Relaxed surfaces of HfTe (P-6m2)

Miller indices refer to the conventional cell with roughly a = 3.7 Å, c = 3.9 Å. A slab's termination, or an adsorbate's site, needn't be the most stable one. Unless it was free, the lattice is the bulk crystal's, which may come from another functional.

A (30-31) slab (30 Hf and 30 Te atoms), relaxed in r2SCAN with the first 24 atoms held:
60
Lattice="7.4992 0 0 1.8748 11.9994 0 0 0 30.1095" pbc="T T F"
Te 3.75 0.682 12.189
Te 7.499 0.682 12.189
Hf 1.875 6.535 12.71
Hf 5.624 6.535 12.71
Te 3.75 4.389 13.231
Te 7.499 4.389 13.231
Hf 1.875 10.242 13.752
Hf 5.624 10.242 13.752
Te 3.75 8.095 14.273
Te 7.499 8.095 14.273
Hf 3.75 1.949 14.794
Hf 7.499 1.949 14.794
Te 3.75 11.802 15.315
Te 7.499 11.802 15.315
Hf 3.75 5.656 15.836
Hf 7.499 5.656 15.836
Te 1.875 3.51 16.357
Te 5.624 3.51 16.357
Hf 3.75 9.363 16.878
Hf 7.499 9.363 16.878
Te 1.875 7.217 17.399
Te 5.624 7.217 17.399
Hf 1.875 1.071 17.92
Hf 5.624 1.071 17.92
Te 3.75 8.126 6.972
Te 7.5 8.126 6.971
Te 1.875 0.034 7.656
Te 5.624 0.034 7.656
Hf 1.875 9.787 8.371
Hf 5.625 9.787 8.371
Hf 3.749 1.423 9.431
Hf 7.499 1.423 9.431
Hf 3.749 7.453 9.713
Hf 7.499 7.453 9.712
Te 1.875 5.31 9.952
Te 5.624 5.31 9.952
Hf 3.75 11.145 10.587
Hf 7.499 11.145 10.587
Te 1.874 9.003 11.219
Te 5.624 9.002 11.219
Hf 1.875 2.811 11.521
Hf 5.624 2.811 11.523
Te 1.875 10.939 18.427
Te 5.624 10.938 18.431
Hf 1.873 4.79 19.039
Hf 5.627 4.837 19.003
Te 3.76 2.621 19.391
Te 7.489 2.619 19.392
Hf 1.87 8.569 19.97
Hf 5.63 8.558 19.966
Te 3.749 6.395 20.746
Te 7.5 6.399 20.756
Hf 3.784 0.243 20.999
Hf 7.465 0.239 21
Te 3.752 10.039 21.7
Te 7.498 10.057 21.745
Hf 3.45 3.797 21.844
Hf 7.799 3.796 21.844
Te 5.625 1.967 22.729
Te 1.874 1.566 22.777

A (10-12) slab (9 Hf and 9 Te atoms), relaxed in r2SCAN with the first 8 atoms held:
18
Lattice="3.7496 0 0 0 7.5502 0 0 0 29.3527" pbc="T T F"
Hf 0 3.927 11.916
Te 0 6.772 12.468
Hf 1.875 1.134 13.572
Te 1.875 3.978 14.124
Hf 0 5.891 15.228
Te 0 1.185 15.78
Hf 1.875 3.098 16.884
Te 1.875 5.942 17.436
Te 1.875 0.348 7.356
Hf 0 1.818 8.804
Te 0 4.784 9.079
Hf 1.875 6.715 10.178
Te 1.875 2.012 10.911
Hf 0 0.277 18.66
Te 0 3.113 18.964
Hf 1.875 4.936 20.286
Te 1.875 0.347 20.961
Hf 0 2.774 21.634

A (21-31) slab (13 Hf and 13 Te atoms), relaxed in r2SCAN with the first 12 atoms held:
26
Lattice="5.3746 0 0 -1.1653 7.4597 0 0 0 30.0071" pbc="T T F"
Te 0.214 6.784 11.983
Hf 1.451 2.214 12.178
Te 4.138 1.743 13.152
Hf 4.209 4.633 13.347
Te 1.522 4.161 14.321
Hf 1.593 7.051 14.516
Te 4.281 6.58 15.491
Hf 0.143 2.01 15.686
Te 2.83 1.539 16.66
Hf 2.901 4.428 16.855
Te 0.214 3.957 17.83
Hf 0.285 6.847 18.024
Te 0.231 5.764 7.407
Hf 2.925 5.915 8.433
Te 4.097 1.331 8.521
Hf 1.405 0.663 9.443
Hf 0.277 4.678 10.059
Te 2.955 4.239 10.731
Hf 2.888 7.194 11.071
Te 2.988 6.384 18.986
Hf 4.243 1.827 19.159
Te 1.537 1.294 20.263
Hf 1.594 4.274 20.361
Hf -0.816 6.392 21.348
Te 4.293 3.555 21.49
Te 1.795 6.105 22.604

A (11-22) slab (24 Hf and 24 Te atoms), relaxed in r2SCAN:
48
Lattice="5.3746 0 0 0 12.9891 0 0 0 31.1181" pbc="T T F"
Te 1.11 10.772 7.176
Hf 3.641 9.765 7.833
Te 5.209 7.412 8.417
Te 0.04 1.081 8.682
Hf 2.56 12.61 8.963
Hf 2.51 6.777 9.11
Te 3.88 4.318 9.891
Hf 1.511 9.665 10.016
Hf 1.15 3.259 10.33
Te 4.223 10.776 10.327
Hf 0.14 6.426 11.35
Hf 0.145 0.073 11.452
Te 2.801 1.111 11.475
Te 2.89 7.623 11.668
Hf 4.234 3.306 12.728
Te 1.54 4.383 12.906
Te 1.527 10.856 12.859
Hf 4.216 9.79 12.974
Hf 2.904 0.016 14.208
Te 0.21 1.128 14.167
Te 0.216 7.581 14.198
Hf 2.896 6.537 14.286
Te 4.282 4.351 15.492
Hf 1.594 9.765 15.544
Hf 1.593 3.27 15.574
Te 4.279 10.846 15.626
Hf 0.291 0.043 16.832
Te 2.971 1.087 16.921
Hf 0.283 6.511 16.91
Te 2.977 7.622 16.951
Hf 4.346 3.296 18.144
Te 1.646 10.878 18.212
Te 1.66 4.361 18.26
Hf 4.328 9.801 18.39
Te 0.297 1.129 19.45
Te 0.386 7.606 19.644
Hf 3.042 6.568 19.666
Hf 3.047 12.921 19.768
Te 4.338 4.281 20.791
Hf 2.037 9.753 20.788
Hf 1.676 3.171 21.102
Te 4.682 10.813 21.227
Hf 0.677 0.282 22.008
Hf 0.627 6.115 22.156
Te 3.147 7.576 22.436
Te 3.353 0.917 22.701
Hf 4.92 3.271 23.286
Te 2.077 4.277 23.942

A (20-23) slab (15 Hf and 15 Te atoms), relaxed in r2SCAN with the first 12 atoms held:
30
Lattice="3.7496 0 0 1.8748 12.4181 0 0 0 29.9356" pbc="T T F"
Hf 1.875 9.711 12.367
Te 3.75 0.185 12.534
Hf 1.875 2.228 13.374
Te 1.875 5.121 13.541
Hf 3.75 7.164 14.38
Te 3.75 10.056 14.548
Hf 1.875 12.099 15.387
Te 3.75 2.573 15.555
Hf 1.875 4.616 16.394
Te 1.875 7.509 16.562
Hf 3.75 9.552 17.401
Te 1.875 0.026 17.569
Te 1.875 0.584 7.308
Te 3.75 5.299 8.359
Hf 3.75 2.245 8.53
Te 1.875 10.152 9.44
Hf 1.875 7.125 9.541
Hf 3.75 12.224 10.267
Te 1.875 2.748 10.595
Hf 3.75 4.834 11.298
Te 3.75 7.684 11.585
Hf 3.75 2.068 18.543
Te 3.75 4.934 18.49
Te 1.875 9.813 19.475
Hf 1.875 6.907 19.683
Hf 3.75 11.835 20.503
Te 1.875 2.408 20.868
Hf 3.75 4.783 21.203
Te 3.75 7.557 21.992
Hf 1.875 9.969 22.18

A (10-11) slab (6 Hf and 6 Te atoms), relaxed in r2SCAN with the first 4 atoms held:
12
Lattice="3.7496 0 0 1.8748 5.037 0 0 0 27.8256" pbc="T T F"
Te 3.75 1.624 12.465
Hf 1.875 3.794 12.878
Te 3.75 4.568 14.947
Hf 3.75 1.7 15.361
Te 1.875 0.652 7.346
Hf 3.75 2.672 8.137
Te 1.875 3.734 10
Hf 1.875 0.89 10.307
Te 1.875 2.469 17.354
Hf 3.75 4.685 18.081
Hf 1.875 3.011 20.033
Te 3.75 0.808 20.363
